Relaxed crystal structures

Li2CuNiO4 (I-4m2), relaxed in r2SCAN:
{"group": "I-4m2", "cell": {"a": 4.011, "c": 8.165}, "sites": [["Li", "2a", 0, 0, 0], ["Li", "2c", 0, 0.5, 0.25], ["Cu", "2b", 0, 0, 0.5], ["Ni", "2d", 0, 0.5, 0.75], ["O", "4e", 0, 0, 0.2657], ["O", "4f", 0, 0.5, 0.5232]]}

Li2CuNi2O5 (Cm), relaxed in r2SCAN:
{"group": "Cm", "cell": {"a": 9.584, "b": 2.842, "c": 7.076, "beta": 119.02}, "sites": [["Ni", "2a", 0, 0, 0], ["Li", "2a", 0.2016, 0, 0.7999], ["Cu", "2a", 0.3974, 0, 0.5934], ["Ni", "2a", 0.5987, 0, 0.401], ["Li", "2a", 0.7968, 0, 0.1985], ["O", "2a", 0.1973, 0, 0.3045], ["O", "2a", 0.8012, 0, 0.6915], ["O", "2a", 0.5843, 0, 0.9063], ["O", "2a", 0.4157, 0, 0.0933], ["O", "2a", 0.9975, 0, 0.499]]}

Li2MgNi2O5 (Cm), relaxed in r2SCAN:
{"group": "Cm", "cell": {"a": 9.681, "b": 2.879, "c": 7.077, "beta": 121.08}, "sites": [["Ni", "2a", 0, 0, 0], ["Li", "2a", 0.2085, 0, 0.7947], ["Mg", "2a", 0.4024, 0, 0.5942], ["Ni", "2a", 0.5984, 0, 0.4045], ["Li", "2a", 0.7952, 0, 0.1968], ["O", "2a", 0.1869, 0, 0.296], ["O", "2a", 0.809, 0, 0.7042], ["O", "2a", 0.5867, 0, 0.916], ["O", "2a", 0.4163, 0, 0.0912], ["O", "2a", 1.0022, 0, 0.498]]}

Cu2Ni5O8 (Immm), relaxed in r2SCAN:
{"group": "Immm", "cell": {"a": 5.781, "b": 5.913, "c": 8.305}, "sites": [["Cu", "2a", 0, 0, 0], ["Cu", "2c", 0.5, 0.5, 0], ["Ni", "2b", 0, 0.5, 0.5], ["Ni", "8k", 0.25, 0.25, 0.25], ["O", "4i", 0, 0, 0.2662], ["O", "4j", 0.5, 0, 0.2259], ["O", "8n", 0.2656, 0.219, 0]]}

CuNi3O6 (R3), relaxed in r2SCAN:
{"group": "R3", "cell": {"a": 4.848, "c": 13.296}, "sites": [["Cu", "3a", 0, 0, 0], ["Ni", "3a", 0, 0, 0.1973], ["Ni", "3a", 0, 0, 0.5111], ["Ni", "3a", 0, 0, 0.7073], ["O", "9b", 0.0107, 0.311, 0.1077], ["O", "9b", 0.0363, 0.6817, 0.2673]]}

MgNi3O6 (R3), relaxed in r2SCAN:
{"group": "R3", "cell": {"a": 4.85, "c": 13.391}, "sites": [["Mg", "3a", 0, 0, 0], ["Ni", "3a", 0, 0, 0.2], ["Ni", "3a", 0, 0, 0.5181], ["Ni", "3a", 0, 0, 0.7153], ["O", "9b", 0.0137, 0.315, 0.1146], ["O", "9b", 0.0471, 0.6927, 0.271]]}

Cu2Mg3Ni2O8 (C2/m), relaxed in r2SCAN:
{"group": "I2/m", "cell": {"a": 5.745, "b": 5.776, "c": 8.805, "beta": 88.75}, "sites": [["Ni", "2a", 0, 0, 0], ["Ni", "2d", 0.5, 0, 0], ["Mg", "2b", 0, 0.5, 0], ["Cu", "4e", 0.25, 0.25, 0.25], ["Mg", "4f", 0.25, 0.25, 0.75], ["O", "4i", 0.4892, 0, 0.2532], ["O", "4i", 0.0148, 0, 0.2155], ["O", "8j", 0.2305, 0.2285, 0.9812]]}

Cu2Ni3O8 (C2/m), relaxed in r2SCAN:
{"group": "C2/m", "cell": {"a": 9.144, "b": 5.467, "c": 5.348, "beta": 99.02}, "sites": [["Ni", "2c", 0, 0, 0.5], ["Cu", "4g", 0, 0.2484, 0], ["Ni", "4i", 0.7249, 0, 0.4821], ["O", "8j", 0.1479, 0.2256, 0.6325], ["O", "4i", 0.0898, 0, 1.211], ["O", "4i", 0.589, 0, 1.1843]]}

Cu2Cd3Ni2O8 (C2/m), relaxed in r2SCAN:
{"group": "I2/m", "cell": {"a": 6.057, "b": 6.092, "c": 9.305, "beta": 91.44}, "sites": [["Ni", "2a", 0, 0, 0], ["Ni", "2d", 0.5, 0, 0], ["Cd", "2b", 0, 0.5, 0], ["Cu", "4e", 0.25, 0.25, 0.25], ["Cd", "4f", 0.25, 0.25, 0.75], ["O", "4i", 0.4635, 0, 0.2347], ["O", "4i", 0.0386, 0, 0.2038], ["O", "8j", 0.2285, 0.2088, 0.9867]]}

CuNiGaO4 (Imma), relaxed in r2SCAN:
{"group": "Imma", "cell": {"a": 5.799, "b": 5.841, "c": 8.226}, "sites": [["Cu", "4a", 0, 0, 0], ["Ni", "4c", 0.25, 0.25, 0.25], ["Ga", "4e", 0, 0.25, 0.6309], ["O", "8h", 0, 0.0131, 0.2402], ["O", "8i", 0.2384, 0.25, 0.0027]]}
